Relaxed structures from a DFT study of Si substituting for Ti at the coincidence interface of C54 TiSi2(001) with Ti-terminated TiN(111)

They can include metastable forms and reference structures, such as a clean host or a free molecule. Learned potentials proposed many of the starting structures, and made any amorphous part.

A slab (N57Si84Ti118, net moment 9.9 μB), relaxed in r2SCAN with the first 59 atoms held:
259
Lattice="11.873 4.1324 0 2.3153 12.3972 0 0 0 33.44" pbc="T T F"
N 5.993 2.881 12.629
N 10.833 10.036 12.637
N 9.554 12.662 12.638
N 11.152 15.067 12.637
N 1.489 0.721 12.671
N 3.136 3.07 12.661
N 10.489 5.062 12.72
N 7.623 5.269 12.656
N 4.684 5.479 12.679
N 1.853 5.725 12.714
N 12.097 7.457 12.729
N 9.222 7.666 12.7
N 6.315 7.886 12.724
N 3.45 8.088 12.681
N 7.937 10.29 12.687
N 5.061 10.464 12.736
N 2.166 10.709 12.698
N 12.441 12.46 12.67
N 6.671 12.865 12.661
Ti 6.109 4.567 13.722
Ti 10.93 11.698 13.731
Ti 4.564 2.109 13.843
Ti 7.717 6.919 13.849
Ti 9.324 9.356 13.83
Ti 5.141 12.143 13.834
Ti 1.655 2.391 13.873
Ti 8.968 4.285 13.901
Ti 3.227 4.673 13.916
Ti 4.81 7.104 13.888
Ti 1.941 7.447 13.91
Ti 12.232 9.164 13.885
Ti 3.497 9.743 13.884
Ti 8.077 11.992 13.892
Ti 2.341 12.381 13.874
Ti 12.467 14.15 13.855
Ti 9.672 14.332 13.866
Ti 10.572 6.721 13.986
Ti 6.492 9.552 13.988
Si 6.182 6.657 16.047
Si 10.833 9.557 16.049
Si 13.532 13.508 16.039
Si 8.488 13.602 16.032
Si 1.203 1.204 16.094
Si 3.486 2.709 16.054
Si 8.522 5.519 16.061
Si 8.543 10.79 16.062
Si 3.856 11.013 16.078
Si 10.798 15.091 16.07
Ti 6.071 3.892 16.218
Si 3.765 5.577 16.19
Si 1.316 6.602 16.196
Ti 10.915 12.4 16.217
Ti 1.279 3.96 16.28
Ti 10.782 3.991 16.3
Ti 3.899 8.213 16.301
Ti 8.494 8.15 16.286
Ti 6.212 12.269 16.264
Si 6.184 9.599 16.443
Si 10.831 6.714 16.457
Ti 4.488 2.155 6.504
Ti 1.608 2.373 6.511
Ti 8.99 4.333 6.506
Ti 6.106 4.551 6.503
Ti 3.222 4.767 6.507
Ti 10.603 6.722 6.513
Ti 7.722 6.941 6.51
Ti 4.84 7.161 6.512
Ti 1.958 7.377 6.51
Ti 12.215 9.114 6.511
Ti 9.335 9.328 6.511
Ti 6.455 9.549 6.514
Ti 3.575 9.77 6.515
Ti 10.95 11.723 6.502
Ti 8.069 11.939 6.505
Ti 5.188 12.158 6.512
Ti 2.312 12.38 6.511
Ti 12.569 14.12 6.505
Ti 9.687 14.336 6.499
N 2.988 1.429 7.669
N 7.487 3.607 7.662
N 4.602 3.824 7.662
N 1.723 4.041 7.671
N 11.983 5.781 7.675
N 9.105 5.998 7.674
N 6.219 6.217 7.67
N 3.337 6.436 7.67
N 10.717 8.386 7.674
N 7.835 8.604 7.674
N 4.955 8.823 7.676
N 2.077 9.044 7.672
N 12.332 10.782 7.669
N 9.449 10.995 7.667
N 6.569 11.213 7.671
N 3.691 11.435 7.677
N 11.066 13.393 7.661
N 8.183 13.608 7.662
N 12.685 15.787 7.67
Ti 1.488 0.704 8.904
Ti 5.984 2.88 8.884
Ti 3.102 3.097 8.897
Ti 10.485 5.057 8.91
Ti 7.602 5.276 8.893
Ti 4.717 5.49 8.892
Ti 1.841 5.707 8.904
Ti 12.099 7.447 8.909
Ti 9.216 7.665 8.908
Ti 6.334 7.882 8.91
Ti 3.455 8.1 8.91
Ti 10.832 10.054 8.895
Ti 7.947 10.27 8.903
Ti 5.069 10.488 8.909
Ti 2.19 10.711 8.903
Ti 12.447 12.45 8.89
Ti 9.564 12.665 8.885
Ti 6.682 12.879 8.895
Ti 11.183 15.062 8.893
N 4.486 2.151 10.164
N 1.604 2.374 10.187
N 8.989 4.336 10.173
N 6.1 4.553 10.16
N 3.214 4.766 10.177
N 10.604 6.72 10.19
N 7.723 6.94 10.186
N 4.831 7.161 10.185
N 1.955 7.378 10.178
N 12.216 9.111 10.184
N 9.33 9.321 10.183
N 6.448 9.542 10.194
N 3.571 9.766 10.191
N 10.947 11.72 10.165
N 8.058 11.936 10.171
N 5.184 12.152 10.183
N 12.565 14.125 10.172
N 9.678 14.332 10.156
N 14.18 16.515 10.19
Ti 7.493 3.609 11.425
Ti 4.593 3.826 11.432
Ti 6.208 6.224 11.443
Ti 12.336 10.777 11.444
Ti 9.438 10.984 11.431
Ti 11.062 13.397 11.429
Ti 8.186 13.605 11.437
Ti 2.983 1.427 11.451
Ti 1.724 4.044 11.482
Ti 11.985 5.788 11.489
Ti 9.107 5.997 11.475
Ti 3.337 6.426 11.472
Ti 10.722 8.378 11.472
Ti 7.82 8.6 11.484
Ti 4.952 8.829 11.498
Ti 2.056 9.044 11.457
Ti 6.563 11.204 11.478
Ti 3.681 11.436 11.461
Ti 12.684 15.79 11.474
Ti 4.929 1.94 18.24
Ti 12.067 14.339 18.226
Si 7.367 3.344 18.288
Si 2.592 3.352 18.342
Si 4.873 4.688 18.317
Ti 7.313 6.078 18.317
Si 2.533 8.788 18.34
Ti 9.691 10.208 18.312
Si 2.576 11.584 18.323
Si 12.115 11.597 18.306
Si 9.618 12.948 18.286
Si 4.854 12.961 18.308
Si 9.641 4.728 18.374
Ti 2.556 6.071 18.394
Ti 12.093 6.054 18.418
Si 4.995 7.454 18.41
Si 9.688 7.475 18.429
Si 7.311 8.815 18.426
Si 12.008 8.813 18.391
Ti 4.897 10.226 18.413
Si 7.353 11.557 18.368
Si 4.99 3.321 20.45
Si 12.005 12.964 20.421
Ti 9.642 14.344 20.438
Si 12.058 15.715 20.422
Si 0.17 0.521 20.498
Ti 2.574 1.942 20.491
Si 2.53 4.678 20.513
Si 7.265 4.666 20.452
Ti 4.926 6.057 20.514
Ti 9.676 6.072 20.519
Si 7.336 7.449 20.516
Si 2.602 7.467 20.505
Si 12.093 7.473 20.505
Si 4.895 8.801 20.518
Si 9.649 8.84 20.511
Ti 2.561 10.195 20.483
Ti 7.307 10.213 20.53
Ti 12.065 10.226 20.487
Si 4.955 11.631 20.505
Si 9.715 11.623 20.452
Si 7.231 12.959 20.452
Si 10.866 13.663 22.544
Si 13.182 15.015 22.545
Si 1.371 2.639 22.625
Si 6.109 2.607 22.618
Ti 3.775 3.999 22.62
Ti 8.527 4.014 22.561
Si 1.413 5.406 22.63
Si 6.168 5.357 22.601
Si 10.932 5.412 22.581
Ti 6.117 8.144 22.63
Ti 10.876 8.15 22.621
Si 6.059 10.918 22.624
Si 10.811 10.874 22.571
Ti 3.706 12.265 22.623
Ti 8.471 12.272 22.587
Ti 13.209 12.266 22.591
Si 6.13 13.65 22.633
Si 3.717 6.777 22.672
Si 8.469 6.768 22.66
Si 3.765 9.511 22.677
Si 8.502 9.512 22.674
Si 1.418 1.265 24.734
Ti 10.891 4.004 24.662
Si 8.6 5.343 24.717
Si 3.642 5.364 24.727
Si 6.198 6.698 24.673
Si 10.856 6.751 24.734
Si 10.881 9.536 24.733
Si 6.03 9.574 24.708
Si 8.564 10.931 24.71
Ti 10.867 12.29 24.68
Si 13.232 13.689 24.677
Si 10.799 15.02 24.673
Si 3.767 2.619 24.787
Ti 1.379 4.008 24.813
Ti 6.131 4.019 24.796
Si 1.313 6.808 24.777
Si 3.627 10.916 24.775
Ti 6.098 12.246 24.838
Si 8.511 13.62 24.765
Ti 3.807 8.114 24.938
Ti 8.425 8.155 24.89
Si 4.95 5.861 26.649
Si 7.279 10.477 26.665
Si 7.381 3.141 26.782
Ti 7.469 5.953 26.822
Ti 12.121 6.15 26.843
Si 6.229 8.14 26.801
Ti 12.012 14.409 26.808
Ti 4.974 1.783 26.862
Si 2.855 3.326 26.923
Si 9.817 4.686 26.871
Ti 2.419 6.039 26.913
Si 9.842 7.397 26.856
Si 11.877 8.848 26.854
Si 2.256 8.917 26.853
Ti 4.721 10.231 26.916
Ti 9.775 10.307 26.884
Si 2.437 11.743 26.906
Si 11.998 11.726 26.896
Si 9.7 12.945 26.894
Si 4.766 13.074 26.854
Si 4.013 7.86 27.873

A slab (N57Si85Ti117, net moment 9.8 μB), relaxed in r2SCAN with the first 59 atoms held:
259
Lattice="11.873 4.1324 0 2.3153 12.3972 0 0 0 33.44" pbc="T T F"
N 5.993 2.881 12.629
N 10.833 10.036 12.637
N 9.554 12.662 12.638
N 11.152 15.067 12.637
N 1.489 0.721 12.671
N 3.136 3.07 12.661
N 10.489 5.062 12.72
N 7.623 5.269 12.656
N 4.684 5.479 12.679
N 1.853 5.725 12.714
N 12.097 7.457 12.729
N 9.222 7.666 12.7
N 6.315 7.886 12.724
N 3.45 8.088 12.681
N 7.937 10.29 12.687
N 5.061 10.464 12.736
N 2.166 10.709 12.698
N 12.441 12.46 12.67
N 6.671 12.865 12.661
Ti 6.109 4.567 13.722
Ti 10.93 11.698 13.731
Ti 4.564 2.109 13.843
Ti 7.717 6.919 13.849
Ti 9.324 9.356 13.83
Ti 5.141 12.143 13.834
Ti 1.655 2.391 13.873
Ti 8.968 4.285 13.901
Ti 3.227 4.673 13.916
Ti 4.81 7.104 13.888
Ti 1.941 7.447 13.91
Ti 12.232 9.164 13.885
Ti 3.497 9.743 13.884
Ti 8.077 11.992 13.892
Ti 2.341 12.381 13.874
Ti 12.467 14.15 13.855
Ti 9.672 14.332 13.866
Ti 10.572 6.721 13.986
Ti 6.492 9.552 13.988
Si 6.182 6.657 16.047
Si 10.833 9.557 16.049
Si 13.532 13.508 16.039
Si 8.488 13.602 16.032
Si 1.203 1.204 16.094
Si 3.486 2.709 16.054
Si 8.522 5.519 16.061
Si 8.543 10.79 16.062
Si 3.856 11.013 16.078
Si 10.798 15.091 16.07
Ti 6.071 3.892 16.218
Si 3.765 5.577 16.19
Si 1.316 6.602 16.196
Ti 10.915 12.4 16.217
Ti 1.279 3.96 16.28
Ti 10.782 3.991 16.3
Ti 3.899 8.213 16.301
Ti 8.494 8.15 16.286
Ti 6.212 12.269 16.264
Si 6.184 9.599 16.443
Si 10.831 6.714 16.457
Ti 4.488 2.155 6.504
Ti 1.608 2.373 6.511
Ti 8.99 4.333 6.507
Ti 6.106 4.551 6.503
Ti 3.222 4.767 6.507
Ti 10.603 6.722 6.513
Ti 7.722 6.941 6.51
Ti 4.84 7.161 6.512
Ti 1.958 7.377 6.51
Ti 12.215 9.114 6.511
Ti 9.335 9.328 6.511
Ti 6.455 9.549 6.514
Ti 3.575 9.77 6.515
Ti 10.95 11.723 6.502
Ti 8.069 11.939 6.505
Ti 5.189 12.158 6.512
Ti 2.312 12.38 6.511
Ti 12.569 14.119 6.505
Ti 9.687 14.336 6.499
N 2.988 1.429 7.669
N 7.487 3.607 7.662
N 4.602 3.824 7.663
N 1.723 4.041 7.671
N 11.983 5.781 7.675
N 9.105 5.998 7.674
N 6.219 6.217 7.67
N 3.337 6.436 7.67
N 10.717 8.386 7.674
N 7.835 8.604 7.674
N 4.955 8.823 7.676
N 2.077 9.044 7.673
N 12.332 10.782 7.669
N 9.449 10.995 7.667
N 6.569 11.213 7.671
N 3.691 11.435 7.677
N 11.066 13.393 7.662
N 8.183 13.608 7.662
N 12.685 15.787 7.67
Ti 1.488 0.704 8.904
Ti 5.984 2.88 8.884
Ti 3.102 3.097 8.897
Ti 10.485 5.057 8.91
Ti 7.602 5.276 8.893
Ti 4.717 5.49 8.892
Ti 1.841 5.707 8.904
Ti 12.099 7.447 8.909
Ti 9.216 7.665 8.908
Ti 6.334 7.882 8.91
Ti 3.455 8.1 8.91
Ti 10.832 10.054 8.895
Ti 7.947 10.27 8.903
Ti 5.069 10.488 8.909
Ti 2.19 10.711 8.903
Ti 12.447 12.45 8.89
Ti 9.564 12.664 8.885
Ti 6.682 12.879 8.895
Ti 11.183 15.062 8.893
N 4.486 2.15 10.164
N 1.604 2.374 10.188
N 8.989 4.336 10.173
N 6.1 4.553 10.16
N 3.214 4.766 10.177
N 10.604 6.72 10.19
N 7.723 6.94 10.186
N 4.831 7.161 10.185
N 1.955 7.378 10.178
N 12.216 9.111 10.184
N 9.33 9.321 10.183
N 6.448 9.542 10.194
N 3.571 9.765 10.191
N 10.947 11.72 10.165
N 8.058 11.936 10.171
N 5.184 12.152 10.183
N 12.565 14.125 10.172
N 9.678 14.332 10.156
N 14.18 16.515 10.19
Ti 7.493 3.609 11.425
Ti 4.593 3.827 11.432
Ti 6.208 6.224 11.443
Ti 12.336 10.777 11.443
Ti 9.438 10.984 11.431
Ti 11.062 13.397 11.428
Ti 8.186 13.605 11.437
Ti 2.983 1.427 11.451
Ti 1.724 4.044 11.482
Ti 11.985 5.787 11.489
Ti 9.107 5.997 11.474
Ti 3.337 6.426 11.472
Ti 10.722 8.378 11.472
Ti 7.82 8.6 11.484
Ti 4.952 8.828 11.498
Ti 2.057 9.044 11.457
Ti 6.563 11.204 11.478
Ti 3.68 11.436 11.461
Ti 12.684 15.79 11.474
Ti 4.931 1.94 18.228
Ti 12.068 14.343 18.243
Si 7.368 3.34 18.295
Si 2.595 3.359 18.337
Si 4.874 4.687 18.303
Ti 7.315 6.072 18.318
Si 2.54 8.796 18.337
Ti 9.693 10.208 18.32
Si 2.579 11.589 18.322
Si 12.121 11.602 18.319
Si 9.62 12.947 18.292
Si 4.857 12.963 18.297
Si 9.639 4.721 18.395
Ti 2.56 6.074 18.387
Ti 12.093 6.058 18.426
Si 4.996 7.454 18.394
Si 9.691 7.469 18.436
Si 7.314 8.81 18.422
Si 12.01 8.822 18.404
Ti 4.898 10.23 18.395
Si 7.355 11.554 18.358
Si 4.994 3.32 20.422
Si 7.253 12.961 20.43
Si 0.163 0.518 20.505
Ti 2.566 1.947 20.469
Si 2.528 4.68 20.497
Si 7.278 4.663 20.473
Ti 4.941 6.052 20.484
Ti 9.686 6.069 20.549
Si 7.351 7.446 20.509
Si 2.593 7.468 20.492
Si 12.094 7.479 20.52
Si 4.909 8.808 20.484
Si 9.654 8.837 20.525
Ti 2.541 10.207 20.477
Ti 7.323 10.209 20.519
Ti 12.064 10.232 20.516
Si 4.956 11.63 20.475
Si 9.726 11.626 20.469
Si 11.991 12.966 20.452
Ti 9.664 14.337 20.451
Si 12.072 15.718 20.466
Si 1.364 2.631 22.643
Si 6.125 2.629 22.564
Ti 3.783 4.012 22.592
Ti 8.525 4.015 22.609
Si 10.932 5.348 22.636
Si 6.18 5.413 22.598
Si 3.712 6.735 22.592
Ti 6.11 8.13 22.605
Ti 10.877 8.148 22.633
Si 3.758 9.52 22.576
Si 6.064 10.879 22.568
Si 10.822 10.936 22.631
Ti 3.732 12.27 22.6
Ti 8.463 12.278 22.596
Ti 13.227 12.27 22.595
Si 6.128 13.674 22.551
Si 13.172 15.002 22.644
Si 1.399 5.376 22.66
Si 8.482 6.787 22.692
Si 8.532 9.515 22.681
Si 10.894 13.673 22.65
Si 1.476 1.22 24.717
Si 3.757 2.612 24.713
Ti 6.131 4.009 24.733
Si 3.818 5.363 24.749
Si 8.395 5.384 24.74
Si 10.953 6.706 24.681
Si 1.473 6.775 24.721
Ti 3.756 8.148 24.71
Si 6.115 9.552 24.698
Si 10.813 9.586 24.701
Si 3.671 10.87 24.711
Ti 6.098 12.274 24.657
Si 13.375 13.596 24.737
Si 8.527 13.693 24.725
Ti 10.891 4.006 24.846
Si 6.074 6.791 24.77
Si 8.402 10.932 24.759
Si 10.689 15.061 24.761
Ti 1.325 4.019 24.876
Ti 8.573 8.132 24.938
Ti 10.859 12.255 24.877
Si 12.063 14.332 26.526
Si 9.717 5.895 26.652
Si 12.079 10.474 26.682
Ti 0.355 1.865 26.826
Si 2.75 3.275 26.827
Si 11.028 8.169 26.826
Ti 4.881 10.236 26.84
Si 4.968 12.931 26.849
Ti 4.95 1.913 26.865
Si 4.878 4.588 26.936
Ti 2.705 6.098 26.889
Ti 7.192 6.085 26.922
Si 4.937 7.562 26.918
Si 7.043 8.942 26.865
Ti 9.526 10.225 26.895
Si 2.764 11.604 26.862
Si 7.163 11.616 26.893
Si 9.348 12.886 26.896
Si 2.774 8.656 27.076
Si 7.022 3.514 27.157
Si 8.801 7.895 27.892

A slab (N57Si84Ti118, net moment 9.8 μB), relaxed in r2SCAN with the first 59 atoms held:
259
Lattice="11.873 4.1324 0 2.3153 12.3972 0 0 0 33.44" pbc="T T F"
N 5.993 2.881 12.629
N 10.833 10.036 12.637
N 9.554 12.662 12.638
N 11.152 15.067 12.637
N 1.489 0.721 12.671
N 3.136 3.07 12.661
N 10.489 5.062 12.72
N 7.623 5.269 12.656
N 4.684 5.479 12.679
N 1.853 5.725 12.714
N 12.097 7.457 12.729
N 9.222 7.666 12.7
N 6.315 7.886 12.724
N 3.45 8.088 12.681
N 7.937 10.29 12.687
N 5.061 10.464 12.736
N 2.166 10.709 12.698
N 12.441 12.46 12.67
N 6.671 12.865 12.661
Ti 6.109 4.567 13.722
Ti 10.93 11.698 13.731
Ti 4.564 2.109 13.843
Ti 7.717 6.919 13.849
Ti 9.324 9.356 13.83
Ti 5.141 12.143 13.834
Ti 1.655 2.391 13.873
Ti 8.968 4.285 13.901
Ti 3.227 4.673 13.916
Ti 4.81 7.104 13.888
Ti 1.941 7.447 13.91
Ti 12.232 9.164 13.885
Ti 3.497 9.743 13.884
Ti 8.077 11.992 13.892
Ti 2.341 12.381 13.874
Ti 12.467 14.15 13.855
Ti 9.672 14.332 13.866
Ti 10.572 6.721 13.986
Ti 6.492 9.552 13.988
Si 6.182 6.657 16.047
Si 10.833 9.557 16.049
Si 13.532 13.508 16.039
Si 8.488 13.602 16.032
Si 1.203 1.204 16.094
Si 3.486 2.709 16.054
Si 8.522 5.519 16.061
Si 8.543 10.79 16.062
Si 3.856 11.013 16.078
Si 10.798 15.091 16.07
Ti 6.071 3.892 16.218
Si 3.765 5.577 16.19
Si 1.316 6.602 16.196
Ti 10.915 12.4 16.217
Ti 1.279 3.96 16.28
Ti 10.782 3.991 16.3
Ti 3.899 8.213 16.301
Ti 8.494 8.15 16.286
Ti 6.212 12.269 16.264
Si 6.184 9.599 16.443
Si 10.831 6.714 16.457
Ti 4.488 2.155 6.504
Ti 1.608 2.373 6.511
Ti 8.991 4.333 6.507
Ti 6.106 4.551 6.503
Ti 3.222 4.767 6.507
Ti 10.603 6.722 6.513
Ti 7.723 6.941 6.51
Ti 4.84 7.161 6.512
Ti 1.958 7.377 6.51
Ti 12.215 9.114 6.511
Ti 9.335 9.328 6.511
Ti 6.455 9.549 6.514
Ti 3.575 9.77 6.515
Ti 10.951 11.723 6.502
Ti 8.069 11.939 6.505
Ti 5.189 12.158 6.512
Ti 2.312 12.38 6.511
Ti 12.569 14.12 6.505
Ti 9.687 14.336 6.499
N 2.988 1.429 7.669
N 7.487 3.607 7.662
N 4.602 3.824 7.663
N 1.723 4.041 7.671
N 11.983 5.781 7.675
N 9.105 5.998 7.674
N 6.22 6.217 7.67
N 3.337 6.436 7.67
N 10.717 8.387 7.674
N 7.835 8.604 7.674
N 4.955 8.823 7.676
N 2.077 9.044 7.672
N 12.332 10.782 7.669
N 9.449 10.995 7.666
N 6.569 11.213 7.671
N 3.692 11.435 7.677
N 11.066 13.393 7.661
N 8.183 13.608 7.662
N 12.685 15.787 7.67
Ti 1.488 0.704 8.904
Ti 5.985 2.88 8.884
Ti 3.102 3.097 8.897
Ti 10.485 5.057 8.91
Ti 7.602 5.276 8.893
Ti 4.717 5.491 8.892
Ti 1.841 5.707 8.904
Ti 12.099 7.447 8.909
Ti 9.216 7.665 8.908
Ti 6.334 7.882 8.91
Ti 3.455 8.1 8.91
Ti 10.832 10.054 8.895
Ti 7.947 10.27 8.903
Ti 5.069 10.488 8.909
Ti 2.19 10.711 8.903
Ti 12.447 12.45 8.89
Ti 9.565 12.664 8.885
Ti 6.682 12.879 8.895
Ti 11.184 15.062 8.893
N 4.486 2.151 10.164
N 1.604 2.374 10.188
N 8.989 4.336 10.173
N 6.1 4.553 10.16
N 3.214 4.766 10.177
N 10.604 6.72 10.19
N 7.723 6.94 10.186
N 4.831 7.161 10.185
N 1.955 7.378 10.178
N 12.216 9.111 10.184
N 9.33 9.321 10.183
N 6.448 9.542 10.194
N 3.571 9.765 10.191
N 10.947 11.72 10.165
N 8.058 11.936 10.171
N 5.184 12.152 10.183
N 12.565 14.125 10.173
N 9.678 14.332 10.156
N 14.18 16.515 10.19
Ti 7.493 3.609 11.426
Ti 4.593 3.826 11.432
Ti 6.208 6.224 11.443
Ti 12.336 10.777 11.444
Ti 9.438 10.984 11.431
Ti 11.062 13.397 11.428
Ti 8.186 13.605 11.437
Ti 2.983 1.427 11.451
Ti 1.724 4.044 11.482
Ti 11.985 5.787 11.489
Ti 9.107 5.997 11.474
Ti 3.337 6.426 11.472
Ti 10.723 8.378 11.472
Ti 7.82 8.6 11.484
Ti 4.952 8.828 11.498
Ti 2.057 9.044 11.457
Ti 6.563 11.204 11.478
Ti 3.681 11.436 11.461
Ti 12.684 15.79 11.473
Ti 4.931 1.941 18.229
Ti 12.069 14.344 18.242
Si 7.369 3.341 18.298
Si 2.595 3.359 18.336
Si 4.874 4.687 18.307
Ti 7.312 6.072 18.324
Si 2.539 8.796 18.336
Ti 9.691 10.207 18.317
Si 2.579 11.589 18.321
Si 12.12 11.602 18.314
Si 9.619 12.949 18.292
Si 4.858 12.965 18.297
Si 9.64 4.721 18.393
Ti 2.559 6.074 18.388
Ti 12.093 6.058 18.424
Si 4.993 7.455 18.402
Si 9.689 7.469 18.434
Si 7.31 8.808 18.423
Si 12.011 8.819 18.399
Ti 4.9 10.229 18.397
Si 7.355 11.554 18.358
Si 4.995 3.318 20.429
Si 7.25 12.963 20.43
Si 11.995 12.966 20.448
Si 0.162 0.52 20.499
Ti 2.564 1.949 20.47
Si 2.53 4.681 20.496
Si 7.276 4.663 20.484
Ti 4.944 6.049 20.493
Ti 9.683 6.073 20.543
Si 7.352 7.447 20.518
Si 2.587 7.472 20.489
Si 12.093 7.48 20.517
Si 4.909 8.81 20.491
Si 9.65 8.834 20.521
Ti 2.541 10.207 20.478
Ti 7.323 10.209 20.518
Ti 12.065 10.228 20.503
Si 4.954 11.632 20.474
Si 9.726 11.623 20.46
Ti 9.659 14.339 20.457
Si 12.068 15.719 20.468
Si 6.131 13.678 22.549
Si 1.362 2.632 22.647
Si 6.128 2.638 22.588
Ti 3.776 4.012 22.595
Ti 8.532 4.004 22.617
Si 6.185 5.406 22.627
Si 10.93 5.359 22.62
Si 3.71 6.745 22.582
Ti 6.11 8.128 22.618
Ti 10.876 8.148 22.63
Si 3.753 9.529 22.584
Si 6.063 10.883 22.566
Si 10.821 10.92 22.607
Ti 3.729 12.279 22.595
Ti 8.464 12.27 22.583
Ti 13.229 12.277 22.596
Si 10.887 13.655 22.618
Si 13.183 15.008 22.638
Si 1.392 5.378 22.652
Si 8.478 6.776 22.694
Si 8.529 9.511 22.686
Si 1.488 1.223 24.727
Si 3.744 2.623 24.708
Si 3.768 5.393 24.721
Si 8.404 5.358 24.737
Si 10.964 6.705 24.682
Si 1.455 6.788 24.703
Ti 3.755 8.15 24.7
Si 6.119 9.565 24.7
Si 10.793 9.579 24.702
Si 3.694 10.891 24.704
Ti 6.094 12.281 24.658
Si 8.504 13.662 24.701
Ti 6.14 4.002 24.799
Ti 10.894 4.021 24.809
Si 6.075 6.802 24.793
Si 8.387 10.931 24.76
Ti 10.862 12.247 24.826
Si 13.27 13.615 24.776
Si 10.842 15.015 24.782
Ti 1.317 4.026 24.875
Ti 8.568 8.119 24.948
Si 9.718 5.869 26.648
Si 12.045 10.492 26.665
Ti 0.363 1.822 26.835
Ti 5.015 2.025 26.815
Si 2.737 3.267 26.838
Si 4.776 4.716 26.841
Si 11.007 8.152 26.805
Ti 4.901 10.286 26.834
Si 2.567 11.398 26.805
Si 9.519 13.073 26.832
Si 7.608 3.329 26.915
Ti 7.189 6.042 26.925
Ti 2.669 6.172 26.881
Si 4.896 7.589 26.909
Si 2.577 8.812 26.903
Si 7.022 8.924 26.87
Ti 9.486 10.237 26.901
Si 7.205 11.75 26.899
Si 5.038 12.964 26.876
Ti 12.038 14.177 26.865
Si 8.789 7.867 27.873
